Relaxed surfaces of Sc2Zr8O19 (P-4m2)

Miller indices refer to the conventional cell with roughly a = 3.6 Å, c = 25.8 Å. A slab's termination, or an adsorbate's site, needn't be the most stable one. Unless it was free, the lattice is the bulk crystal's, which may come from another functional.

A (1 1 10) slab (76 O, 8 Sc and 32 Zr atoms), relaxed in RPBE with the first 58 atoms held:
116
Lattice="5.1493 0 0 0 36.5684 0 0 0 21.1768" pbc="T T F"
O 2.575 8.903 9.328
O 0 12.638 9.405
O 0 1.804 9.541
O 2.575 16.373 9.484
O 0 31.037 9.52
O 2.575 34.688 9.514
Sc 1.287 3.735 9.643
Zr 1.287 11.004 9.599
Zr 1.287 14.711 9.648
O 0 20.119 9.572
O 2.575 27.438 9.576
Zr 1.287 0.186 9.75
O 2.575 5.595 9.674
Sc 1.287 7.455 9.706
Zr 1.287 18.397 9.677
Zr 1.287 22.057 9.68
O 0 23.879 9.674
O 2.575 23.879 9.674
Zr 1.287 25.702 9.669
Zr 1.287 29.362 9.672
Zr 1.287 33.048 9.7
O 0 9.386 9.807
O 2.575 13.071 9.835
O 0 16.722 9.829
O 2.575 20.321 9.772
O 0 27.64 9.777
O 2.575 31.385 9.865
O 0 35.121 9.943
O 2.575 2.287 10.02
O 0 7.09 11.157
O 2.575 10.825 11.234
O 0 14.561 11.312
O 2.575 29.224 11.348
O 0 32.875 11.342
Zr 3.862 9.192 11.427
O 2.575 18.306 11.4
O 0 25.625 11.405
O 2.575 36.56 11.369
Sc 3.862 1.922 11.471
O 0 3.782 11.503
Sc 3.862 5.643 11.534
Zr 3.862 12.899 11.477
Zr 3.862 16.584 11.505
Zr 3.862 20.244 11.508
O 0 22.067 11.503
O 2.575 22.067 11.503
Zr 3.862 23.89 11.497
Zr 3.862 27.549 11.5
Zr 3.862 31.235 11.528
O 2.575 7.574 11.636
O 0 18.508 11.6
O 2.575 25.827 11.605
Zr 3.862 34.942 11.578
O 0 11.258 11.663
O 2.575 14.909 11.657
O 0 29.573 11.693
O 0 0.474 11.848
O 2.575 33.308 11.771
O 4.88 11.044 7.268
O 3.121 14.52 7.321
O 4.517 29.069 7.322
O 3.211 32.74 7.325
O 4.445 36.421 7.349
O 3.274 3.523 7.404
O 4.025 7.464 7.351
O 3.189 25.428 7.363
O 4.568 18.238 7.505
O 5.013 21.955 7.809
Sc 3.734 5.549 7.93
Sc 3.859 9.369 7.853
Zr 3.806 12.662 7.872
O 0.403 15.027 7.931
O 2.115 18.773 7.937
O 2.477 22.037 7.878
O 0.504 26.021 7.909
O 2.073 29.756 7.933
O 2.01 0.617 7.997
Zr 3.659 1.705 8.039
O 2.433 11.165 7.968
Zr 4.013 16.321 7.962
Zr 3.736 20.095 8.028
Zr 3.797 23.582 8
Zr 4.033 27.237 7.961
Zr 3.695 30.914 7.963
O 0.495 33.45 7.972
Zr 4.018 34.588 7.981
O 0.271 5.221 8.751
O 2.845 4.156 12.426
Zr 1.084 7.673 13.138
Zr 1.161 25.851 13.149
Sc 1.16 3.828 13.247
O 4.585 8.761 13.18
Zr 1.444 11.358 13.196
O 3.069 12.496 13.205
Zr 1.121 15.032 13.214
O 4.647 16.19 13.243
Zr 1.458 18.709 13.216
Zr 1.222 22.364 13.177
O 4.69 27.174 13.24
Zr 1.438 29.625 13.215
O 2.978 30.919 13.246
O 5.007 34.781 13.209
Sc 1.285 0.009 13.324
O 3.079 19.925 13.268
O 5.051 23.909 13.299
Zr 1.231 33.284 13.305
O 2.438 23.991 13.368
O 1.994 27.709 13.672
O 1.45 1.914 13.826
O 0.699 5.855 13.773
O 1.87 9.525 13.828
O 0.615 20.518 13.814
O 0.636 13.206 13.852
O 1.942 16.877 13.855
O 0.546 31.426 13.856
O 2.305 34.902 13.909

A (1 1 10) slab (95 O, 10 Sc and 40 Zr atoms), relaxed in r2SCAN with the first 33 atoms held:
145
Lattice="5.0871 0 0 0 36.0008 0 0 0 22.8192" pbc="T T F"
O 0 34.457 9.844
O 2.544 2.131 9.919
O 0 6.914 11.1
O 2.544 10.589 11.175
O 0 14.26 11.246
Zr 3.815 8.948 11.334
O 2.544 17.937 11.323
O 0 25.156 11.341
O 2.544 28.714 11.299
O 0 32.306 11.291
O 2.544 35.92 11.306
Sc 3.815 1.785 11.371
O 0 3.624 11.41
Sc 3.815 5.462 11.448
Zr 3.815 12.589 11.375
Zr 3.815 16.214 11.4
Zr 3.815 19.824 11.409
O 0 21.624 11.41
O 2.544 21.624 11.41
Zr 3.815 23.425 11.41
Zr 3.815 27.034 11.419
Zr 3.815 30.659 11.444
O 2.544 7.328 11.514
O 0 10.942 11.528
O 2.544 14.535 11.52
O 0 18.093 11.478
O 2.544 25.311 11.496
Zr 3.815 34.3 11.485
O 0 28.989 11.573
O 2.544 32.66 11.644
O 0 0.334 11.719
O 2.544 5.117 12.9
O 0 8.792 12.975
O 3.501 3.384 7.244
O 2.954 24.977 7.187
O 4.431 28.493 7.175
O 3.179 32.133 7.223
O 4.402 35.766 7.28
O 4.996 10.86 7.589
O 2.525 11.026 7.743
O 2.639 14.417 7.682
O 5.066 18.024 7.749
O 0.034 21.52 7.719
O 4.293 7.261 7.768
O 0.007 14.493 7.8
O 2.616 18.002 7.759
Sc 3.729 9.24 7.861
O 2.655 21.637 7.86
Zr 3.855 23.374 7.938
Zr 3.915 26.724 7.853
O 2.021 29.117 7.906
Zr 3.598 30.31 7.861
Zr 4.006 33.918 7.902
O 1.964 0.481 7.991
Zr 3.617 1.533 7.955
Sc 3.77 5.201 8.011
Zr 3.798 12.634 7.967
Zr 3.822 16.197 7.999
Zr 3.903 19.831 8.015
O 0.214 25.222 7.955
O 0.511 32.774 7.96
O 0.503 5.183 8.701
O 2.118 8.749 8.975
Sc 0.729 7.247 9.245
Zr 1.23 10.729 9.272
O 5.05 1.769 9.426
Zr 1.247 14.385 9.4
Zr 1.338 18.011 9.352
O 2.581 26.823 9.418
O 4.948 30.385 9.433
O 2.628 34.056 9.438
O 0.007 12.515 9.495
O 2.519 16.147 9.543
Zr 1.287 21.634 9.467
O 4.814 9.171 9.577
O 0.068 19.806 9.617
O 2.599 19.797 9.601
O 0.017 23.321 9.602
O 2.576 23.555 9.592
Sc 1.164 3.581 9.706
O 2.544 12.714 9.654
O 5.071 16.285 9.651
Zr 1.228 25.231 9.712
O 5.084 27.156 9.684
Zr 1.251 28.858 9.685
Zr 1.298 32.493 9.725
Zr 1.262 0.124 9.779
O 2.858 4.918 9.762
O 2.499 30.808 9.77
Zr 1.262 7.124 13.04
O 2.499 12.44 13.049
O 2.858 2.329 13.057
Sc 1.164 3.667 13.113
Zr 1.298 10.756 13.095
Zr 1.251 14.39 13.135
O 5.084 16.093 13.135
Zr 1.228 18.017 13.107
O 2.576 19.693 13.227
O 0.017 19.928 13.217
O 0.068 23.443 13.203
O 2.599 23.452 13.218
O 5.071 26.963 13.168
O 2.544 30.535 13.165
O 4.814 34.078 13.242
O 2.519 27.101 13.276
O 0.007 30.733 13.324
O 5.05 5.478 13.394
O 2.628 9.192 13.381
O 4.948 12.864 13.387
O 2.581 16.426 13.401
Zr 1.287 21.615 13.352
Zr 1.247 28.863 13.419
Zr 1.338 25.238 13.467
Zr 1.23 32.52 13.547
Sc 0.729 0 13.574
O 2.118 34.499 13.845
O 0.503 2.065 14.118
Sc 3.77 2.047 14.808
O 1.964 6.767 14.828
Zr 3.903 23.418 14.805
Zr 3.822 27.051 14.82
Zr 3.617 5.715 14.864
Zr 4.006 9.33 14.917
O 0.511 10.474 14.859
O 2.021 14.132 14.913
O 0.214 18.026 14.864
Zr 3.855 19.875 14.881
Zr 3.798 30.614 14.852
Zr 3.598 12.939 14.958
Zr 3.915 16.525 14.966
O 2.655 21.612 14.959
O 0.007 28.756 15.019
Sc 3.729 34.009 14.958
O 0.034 21.728 15.1
O 2.616 25.246 15.06
O 5.066 25.224 15.07
O 2.639 28.831 15.137
O 2.525 32.223 15.076
O 4.293 35.987 15.051
O 4.996 32.388 15.23
O 4.402 7.482 15.54
O 3.501 3.864 15.576
O 3.179 11.116 15.597
O 4.431 14.755 15.644
O 2.954 18.271 15.633

A (1 1 10) slab with OH added as an adsorbate (1 H, 96 O, 10 Sc and 40 Zr atoms, net moment 0.5 μB), relaxed in r2SCAN with the first 87 atoms held:
147
Lattice="5.0871 0 0 0 36.0008 0 0 0 22.8192" pbc="T T F"
O 2.954 24.977 5.937
O 4.431 28.493 5.925
O 3.501 3.384 5.994
O 3.179 32.133 5.973
O 4.402 35.766 6.03
O 4.996 10.86 6.339
O 2.639 14.417 6.432
O 4.293 7.261 6.518
O 2.525 11.026 6.493
O 0.007 14.493 6.55
O 2.616 18.002 6.509
O 5.066 18.024 6.499
O 0.034 21.52 6.469
Sc 3.729 9.24 6.611
O 2.655 21.637 6.61
Zr 3.915 26.724 6.603
Zr 3.598 30.31 6.611
O 1.964 0.481 6.741
Zr 3.617 1.533 6.705
Zr 3.798 12.634 6.717
Zr 3.822 16.197 6.749
Zr 3.855 23.374 6.688
O 0.214 25.222 6.705
O 2.021 29.117 6.656
O 0.511 32.774 6.71
Zr 4.006 33.918 6.652
Sc 3.77 5.201 6.761
Zr 3.903 19.831 6.765
O 0.503 5.183 7.451
O 2.118 8.749 7.725
Sc 0.729 7.247 7.995
Zr 1.23 10.729 8.022
Zr 1.338 18.011 8.102
O 5.05 1.769 8.176
O 0.007 12.515 8.245
Zr 1.247 14.385 8.15
Zr 1.287 21.634 8.217
O 2.581 26.823 8.168
O 4.948 30.385 8.183
O 2.628 34.056 8.188
O 4.814 9.171 8.327
O 2.519 16.147 8.293
O 2.576 23.555 8.342
O 2.544 12.714 8.404
O 5.071 16.285 8.401
O 0.068 19.806 8.367
O 2.599 19.797 8.351
O 0.017 23.321 8.352
O 5.084 27.156 8.434
Zr 1.251 28.858 8.435
Zr 1.262 0.124 8.529
Sc 1.164 3.581 8.456
O 2.858 4.918 8.512
Zr 1.228 25.231 8.462
O 2.499 30.808 8.52
Zr 1.298 32.493 8.475
O 0 34.457 8.594
O 2.544 2.131 8.669
O 0 6.914 9.85
O 2.544 10.589 9.925
O 0 14.26 9.996
O 2.544 28.714 10.049
O 0 32.306 10.041
Sc 3.815 1.785 10.121
Zr 3.815 8.948 10.084
Zr 3.815 12.589 10.125
Zr 3.815 16.214 10.15
O 2.544 17.937 10.073
O 0 25.156 10.091
O 2.544 35.92 10.056
O 0 3.624 10.16
Sc 3.815 5.462 10.198
O 0 18.093 10.228
Zr 3.815 19.824 10.159
O 0 21.624 10.16
O 2.544 21.624 10.16
Zr 3.815 23.425 10.16
O 2.544 25.311 10.246
Zr 3.815 27.034 10.169
Zr 3.815 30.659 10.194
Zr 3.815 34.3 10.235
O 2.544 7.328 10.264
O 0 10.942 10.278
O 2.544 14.535 10.27
O 0 28.989 10.323
O 2.544 32.66 10.394
O 0 0.334 10.469
O 2.658 2.285 11.738
O 2.485 5.227 11.755
Zr 1.258 7.116 11.814
O 5.056 8.803 11.773
Zr 1.261 10.801 11.838
O 0.066 16.092 11.822
Zr 1.24 18.026 11.845
Sc 1.115 3.621 11.885
O 2.644 12.393 11.897
O 5.067 26.961 11.925
O 2.563 30.527 11.912
O 0.079 12.783 12.021
O 2.589 19.685 11.973
O 0.033 19.901 11.989
O 0.075 23.437 11.952
O 2.603 23.439 11.985
O 2.515 27.103 12.023
O 4.904 34.062 11.962
O 2.559 9.213 12.131
Zr 1.331 14.428 12.054
O 2.642 16.443 12.105
Zr 1.295 21.614 12.124
O 0.02 30.734 12.071
O 5.02 5.518 12.182
Zr 1.34 25.243 12.221
Zr 1.241 28.886 12.163
Zr 1.276 32.578 12.215
Sc 0.885 0.112 12.387
O 2.283 34.436 12.359
O 0.186 2.167 12.708
O 0.219 10.741 13.547
Sc 3.518 1.939 13.572
Zr 3.531 5.668 13.594
O 2.005 6.979 13.635
Zr 3.898 9.284 13.646
Zr 3.876 12.67 13.616
O 2.636 14.344 13.64
Zr 3.985 16.352 13.62
O 0.238 17.92 13.601
Zr 3.852 19.803 13.627
Zr 3.919 23.406 13.559
Zr 3.812 27.059 13.57
Zr 3.811 30.642 13.601
O 2.67 21.557 13.719
Sc 3.759 34.127 13.659
O 0.042 21.72 13.848
O 5.066 25.203 13.824
O 2.617 25.251 13.812
O 0.006 28.761 13.779
O 2.52 32.245 13.83
O 4.521 35.945 13.778
O 5.073 14.569 13.949
O 2.64 28.824 13.891
O 4.985 32.386 13.986
O 2.037 0.614 14.179
O 3.249 3.857 14.265
O 4.412 7.481 14.288
O 2.973 11.046 14.338
O 3.001 18.136 14.308
H 1.259 0.839 14.699

A (1 1 10) slab with OH added as an adsorbate (1 H, 96 O, 10 Sc and 40 Zr atoms, net moment 1 μB), relaxed in r2SCAN with the first 87 atoms held:
147
Lattice="5.0871 0 0 0 36.0008 0 0 0 22.8192" pbc="T T F"
O 2.954 24.977 5.937
O 4.431 28.493 5.925
O 3.501 3.384 5.994
O 3.179 32.133 5.973
O 4.402 35.766 6.03
O 4.996 10.86 6.339
O 2.639 14.417 6.432
O 4.293 7.261 6.518
O 2.525 11.026 6.493
O 0.007 14.493 6.55
O 2.616 18.002 6.509
O 5.066 18.024 6.499
O 0.034 21.52 6.469
Sc 3.729 9.24 6.611
O 2.655 21.637 6.61
Zr 3.915 26.724 6.603
Zr 3.598 30.31 6.611
O 1.964 0.481 6.741
Zr 3.617 1.533 6.705
Zr 3.798 12.634 6.717
Zr 3.822 16.197 6.749
Zr 3.855 23.374 6.688
O 0.214 25.222 6.705
O 2.021 29.117 6.656
O 0.511 32.774 6.71
Zr 4.006 33.918 6.652
Sc 3.77 5.201 6.761
Zr 3.903 19.831 6.765
O 0.503 5.183 7.451
O 2.118 8.749 7.725
Sc 0.729 7.247 7.995
Zr 1.23 10.729 8.022
Zr 1.338 18.011 8.102
O 5.05 1.769 8.176
O 0.007 12.515 8.245
Zr 1.247 14.385 8.15
Zr 1.287 21.634 8.217
O 2.581 26.823 8.168
O 4.948 30.385 8.183
O 2.628 34.056 8.188
O 4.814 9.171 8.327
O 2.519 16.147 8.293
O 2.576 23.555 8.342
O 2.544 12.714 8.404
O 5.071 16.285 8.401
O 0.068 19.806 8.367
O 2.599 19.797 8.351
O 0.017 23.321 8.352
O 5.084 27.156 8.434
Zr 1.251 28.858 8.435
Zr 1.262 0.124 8.529
Sc 1.164 3.581 8.456
O 2.858 4.918 8.512
Zr 1.228 25.231 8.462
O 2.499 30.808 8.52
Zr 1.298 32.493 8.475
O 0 34.457 8.594
O 2.544 2.131 8.669
O 0 6.914 9.85
O 2.544 10.589 9.925
O 0 14.26 9.996
O 2.544 28.714 10.049
O 0 32.306 10.041
Sc 3.815 1.785 10.121
Zr 3.815 8.948 10.084
Zr 3.815 12.589 10.125
Zr 3.815 16.214 10.15
O 2.544 17.937 10.073
O 0 25.156 10.091
O 2.544 35.92 10.056
O 0 3.624 10.16
Sc 3.815 5.462 10.198
O 0 18.093 10.228
Zr 3.815 19.824 10.159
O 0 21.624 10.16
O 2.544 21.624 10.16
Zr 3.815 23.425 10.16
O 2.544 25.311 10.246
Zr 3.815 27.034 10.169
Zr 3.815 30.659 10.194
Zr 3.815 34.3 10.235
O 2.544 7.328 10.264
O 0 10.942 10.278
O 2.544 14.535 10.27
O 0 28.989 10.323
O 2.544 32.66 10.394
O 0 0.334 10.469
O 2.503 5.177 11.736
O 5.082 8.774 11.733
O 2.866 2.38 11.793
Zr 1.27 7.121 11.814
Zr 1.295 10.762 11.844
O 2.502 12.438 11.8
Sc 1.157 3.677 11.874
Zr 1.254 14.4 11.883
O 5.076 16.087 11.885
Zr 1.225 18.024 11.86
O 0.046 23.426 11.943
O 2.581 23.418 11.923
O 0.015 26.962 11.895
O 2.506 30.565 11.878
O 2.569 19.692 11.969
O 0.009 19.914 11.955
O 4.808 34.085 11.988
O 2.623 9.199 12.128
O 4.956 12.86 12.135
O 2.57 16.413 12.138
Zr 1.266 21.633 12.068
O 2.535 27.096 12.113
O 5.057 30.766 12.056
O 5.03 5.487 12.157
Zr 1.312 25.281 12.159
Zr 1.226 28.804 12.153
Sc 0.723 -0.001 12.322
Zr 1.216 32.496 12.254
O 2.114 34.518 12.566
O 0.508 2.076 12.873
Zr 3.849 23.441 13.54
Sc 3.768 2.066 13.553
Zr 3.597 5.726 13.633
O 1.969 6.838 13.618
O 0.493 10.485 13.609
O 0.183 18.021 13.61
Zr 3.845 19.848 13.619
Zr 3.747 30.592 13.577
Zr 3.998 9.319 13.664
Zr 3.607 12.936 13.705
O 2.043 14.144 13.658
Zr 3.898 16.506 13.708
O 2.632 21.603 13.723
O 4.992 28.802 13.724
Sc 3.705 34.042 13.695
O 4.274 0.011 13.792
O 0.008 21.68 13.837
O 2.558 25.117 13.782
O 5.03 25.194 13.784
Zr 3.795 26.992 13.824
O 2.505 32.263 13.826
O 2.513 28.952 13.871
O 4.981 32.412 13.977
O 3.49 3.872 14.339
O 4.413 7.484 14.304
O 3.169 11.107 14.341
O 2.913 18.238 14.346
O 4.451 14.737 14.385
O 3.671 27.022 15.775
H 2.968 27.273 16.375

A (1 1 10) slab with OH added as an adsorbate (1 H, 96 O, 10 Sc and 40 Zr atoms, net moment 1 μB), relaxed in r2SCAN with the first 87 atoms held:
147
Lattice="5.0871 0 0 0 36.0008 0 0 0 22.8192" pbc="T T F"
O 2.954 24.977 5.937
O 4.431 28.493 5.925
O 3.501 3.384 5.994
O 3.179 32.133 5.973
O 4.402 35.766 6.03
O 4.996 10.86 6.339
O 2.639 14.417 6.432
O 4.293 7.261 6.518
O 2.525 11.026 6.493
O 0.007 14.493 6.55
O 2.616 18.002 6.509
O 5.066 18.024 6.499
O 0.034 21.52 6.469
Sc 3.729 9.24 6.611
O 2.655 21.637 6.61
Zr 3.915 26.724 6.603
Zr 3.598 30.31 6.611
O 1.964 0.481 6.741
Zr 3.617 1.533 6.705
Zr 3.798 12.634 6.717
Zr 3.822 16.197 6.749
Zr 3.855 23.374 6.688
O 0.214 25.222 6.705
O 2.021 29.117 6.656
O 0.511 32.774 6.71
Zr 4.006 33.918 6.652
Sc 3.77 5.201 6.761
Zr 3.903 19.831 6.765
O 0.503 5.183 7.451
O 2.118 8.749 7.725
Sc 0.729 7.247 7.995
Zr 1.23 10.729 8.022
Zr 1.338 18.011 8.102
O 5.05 1.769 8.176
O 0.007 12.515 8.245
Zr 1.247 14.385 8.15
Zr 1.287 21.634 8.217
O 2.581 26.823 8.168
O 4.948 30.385 8.183
O 2.628 34.056 8.188
O 4.814 9.171 8.327
O 2.519 16.147 8.293
O 2.576 23.555 8.342
O 2.544 12.714 8.404
O 5.071 16.285 8.401
O 0.068 19.806 8.367
O 2.599 19.797 8.351
O 0.017 23.321 8.352
O 5.084 27.156 8.434
Zr 1.251 28.858 8.435
Zr 1.262 0.124 8.529
Sc 1.164 3.581 8.456
O 2.858 4.918 8.512
Zr 1.228 25.231 8.462
O 2.499 30.808 8.52
Zr 1.298 32.493 8.475
O 0 34.457 8.594
O 2.544 2.131 8.669
O 0 6.914 9.85
O 2.544 10.589 9.925
O 0 14.26 9.996
O 2.544 28.714 10.049
O 0 32.306 10.041
Sc 3.815 1.785 10.121
Zr 3.815 8.948 10.084
Zr 3.815 12.589 10.125
Zr 3.815 16.214 10.15
O 2.544 17.937 10.073
O 0 25.156 10.091
O 2.544 35.92 10.056
O 0 3.624 10.16
Sc 3.815 5.462 10.198
O 0 18.093 10.228
Zr 3.815 19.824 10.159
O 0 21.624 10.16
O 2.544 21.624 10.16
Zr 3.815 23.425 10.16
O 2.544 25.311 10.246
Zr 3.815 27.034 10.169
Zr 3.815 30.659 10.194
Zr 3.815 34.3 10.235
O 2.544 7.328 10.264
O 0 10.942 10.278
O 2.544 14.535 10.27
O 0 28.989 10.323
O 2.544 32.66 10.394
O 0 0.334 10.469
O 2.943 2.469 11.827
O 2.46 5.244 11.795
Zr 1.295 7.164 11.788
O 4.938 8.746 11.84
O 2.455 12.437 11.752
Zr 1.244 14.409 11.877
O 5.07 16.093 11.878
Zr 1.227 18.024 11.862
O 0.068 23.44 11.95
O 5.066 26.958 11.921
O 2.542 30.533 11.921
O 2.42 9.18 12.047
Zr 1.179 10.827 11.959
O 2.576 19.688 11.973
O 0.018 19.916 11.976
O 2.597 23.446 11.973
O 2.515 27.099 12.025
O 4.815 34.032 11.993
O 4.984 5.688 12.108
O 4.913 12.871 12.094
Zr 1.284 21.622 12.106
O 0.002 30.721 12.073
Sc 1.095 3.661 12.177
O 2.557 16.387 12.17
Zr 1.338 25.243 12.217
Zr 1.244 28.867 12.166
Zr 1.251 32.498 12.292
Sc 0.739 35.914 12.28
O 2.153 34.429 12.552
O 0.539 1.832 12.677
Sc 3.856 2.07 13.532
Zr 3.588 5.468 13.56
Zr 3.704 9.261 13.588
O 0.017 10.667 13.581
Zr 3.542 12.804 13.635
O 0.225 17.988 13.621
Zr 3.847 19.873 13.63
Zr 3.907 23.429 13.555
Zr 3.816 27.064 13.572
Zr 3.809 30.621 13.614
O 2.168 7.099 13.668
O 1.988 14.013 13.652
Zr 3.92 16.493 13.707
O 2.65 21.594 13.711
Sc 3.732 33.999 13.714
O 0.028 21.723 13.848
O 2.619 25.244 13.81
O 5.07 25.206 13.824
O 0.017 28.746 13.776
O 4.248 35.975 13.817
O 4.811 3.881 13.928
O 2.646 28.815 13.892
O 2.522 32.199 13.852
O 2.652 10.971 14.041
O 5 32.363 13.993
O 2.306 3.833 14.177
O 4.373 14.662 14.308
O 4.208 7.366 14.404
O 2.958 18.246 14.36
H 1.393 3.877 14.528

A (1 1 10) slab (95 O, 10 Sc and 40 Zr atoms), relaxed in r2SCAN with the first 87 atoms held:
145
Lattice="5.0871 0 0 0 36.0008 0 0 0 22.8192" pbc="T T F"
O 2.954 24.977 5.937
O 4.431 28.493 5.925
O 3.501 3.384 5.994
O 3.179 32.133 5.973
O 4.402 35.766 6.03
O 4.996 10.86 6.339
O 2.639 14.417 6.432
O 4.293 7.261 6.518
O 2.525 11.026 6.493
O 0.007 14.493 6.55
O 2.616 18.002 6.509
O 5.066 18.024 6.499
O 0.034 21.52 6.469
Sc 3.729 9.24 6.611
O 2.655 21.637 6.61
Zr 3.915 26.724 6.603
Zr 3.598 30.31 6.611
O 1.964 0.481 6.741
Zr 3.617 1.533 6.705
Zr 3.798 12.634 6.717
Zr 3.822 16.197 6.749
Zr 3.855 23.374 6.688
O 0.214 25.222 6.705
O 2.021 29.117 6.656
O 0.511 32.774 6.71
Zr 4.006 33.918 6.652
Sc 3.77 5.201 6.761
Zr 3.903 19.831 6.765
O 0.503 5.183 7.451
O 2.118 8.749 7.725
Sc 0.729 7.247 7.995
Zr 1.23 10.729 8.022
Zr 1.338 18.011 8.102
O 5.05 1.769 8.176
O 0.007 12.515 8.245
Zr 1.247 14.385 8.15
Zr 1.287 21.634 8.217
O 2.581 26.823 8.168
O 4.948 30.385 8.183
O 2.628 34.056 8.188
O 4.814 9.171 8.327
O 2.519 16.147 8.293
O 2.576 23.555 8.342
O 2.544 12.714 8.404
O 5.071 16.285 8.401
O 0.068 19.806 8.367
O 2.599 19.797 8.351
O 0.017 23.321 8.352
O 5.084 27.156 8.434
Zr 1.251 28.858 8.435
Zr 1.262 0.124 8.529
Sc 1.164 3.581 8.456
O 2.858 4.918 8.512
Zr 1.228 25.231 8.462
O 2.499 30.808 8.52
Zr 1.298 32.493 8.475
O 0 34.457 8.594
O 2.544 2.131 8.669
O 0 6.914 9.85
O 2.544 10.589 9.925
O 0 14.26 9.996
O 2.544 28.714 10.049
O 0 32.306 10.041
Sc 3.815 1.785 10.121
Zr 3.815 8.948 10.084
Zr 3.815 12.589 10.125
Zr 3.815 16.214 10.15
O 2.544 17.937 10.073
O 0 25.156 10.091
O 2.544 35.92 10.056
O 0 3.624 10.16
Sc 3.815 5.462 10.198
O 0 18.093 10.228
Zr 3.815 19.824 10.159
O 0 21.624 10.16
O 2.544 21.624 10.16
Zr 3.815 23.425 10.16
O 2.544 25.311 10.246
Zr 3.815 27.034 10.169
Zr 3.815 30.659 10.194
Zr 3.815 34.3 10.235
O 2.544 7.328 10.264
O 0 10.942 10.278
O 2.544 14.535 10.27
O 0 28.989 10.323
O 2.544 32.66 10.394
O 0 0.334 10.469
O 2.499 5.169 11.729
O 5.084 8.772 11.73
O 2.867 2.372 11.798
Zr 1.267 7.119 11.811
Zr 1.296 10.752 11.846
O 2.494 12.439 11.797
Sc 1.153 3.68 11.875
Zr 1.25 14.389 11.884
O 5.083 16.093 11.885
Zr 1.227 18.016 11.858
O 5.071 26.964 11.918
O 2.541 30.536 11.915
O 2.574 19.695 11.977
O 0.016 19.928 11.967
O 0.067 23.444 11.953
O 2.598 23.452 11.968
O 2.519 27.103 12.027
O 4.807 34.077 11.993
O 2.627 9.195 12.126
O 4.942 12.867 12.134
Zr 1.286 21.614 12.101
O 0.004 30.735 12.075
O 5.024 5.485 12.154
O 2.58 16.424 12.15
Zr 1.337 25.237 12.217
Zr 1.246 28.863 12.169
Sc 0.72 0 12.33
Zr 1.226 32.52 12.298
O 2.109 34.5 12.599
O 0.508 2.067 12.875
Sc 3.77 2.062 13.556
Zr 3.596 5.73 13.636
O 1.958 6.822 13.614
O 0.494 10.479 13.604
O 0.211 18.027 13.614
Zr 3.853 19.873 13.63
Zr 3.902 23.416 13.554
Zr 3.823 27.05 13.569
Zr 3.794 30.614 13.602
Zr 3.997 9.324 13.668
Zr 3.594 12.933 13.706
O 2.021 14.131 13.663
Zr 3.914 16.522 13.714
O 2.655 21.613 13.708
Sc 3.723 34.009 13.709
O 0.033 21.729 13.85
O 2.615 25.247 13.81
O 5.065 25.227 13.821
O 0.006 28.756 13.77
O 2.522 32.223 13.827
O 4.281 35.993 13.797
O 2.638 28.833 13.888
O 4.993 32.391 13.982
O 3.505 3.867 14.338
O 4.403 7.485 14.307
O 3.164 11.112 14.34
O 4.429 14.753 14.39
O 2.95 18.27 14.377
